Relaxed surfaces of Hf3C2Tl2 (R-3m)

Miller indices refer to the conventional cell with roughly a = 3.3 Å, c = 39.5 Å. A slab's termination, or an adsorbate's site, needn't be the most stable one. Unless it was free, the lattice is the bulk crystal's, which may come from another functional.

A (0001) slab (2 C, 3 Hf and 2 Tl atoms), relaxed in r2SCAN:
7
Lattice="3.3463 0 0 -1.6732 2.898 0 0 0 25.0547" pbc="T T F"
Tl 0 0 7.446
Hf 0 1.932 10.017
C 1.673 0.966 11.145
Hf 0 0 12.527
C 0 1.932 13.91
Hf 1.673 0.966 15.037
Tl 0 0 17.609
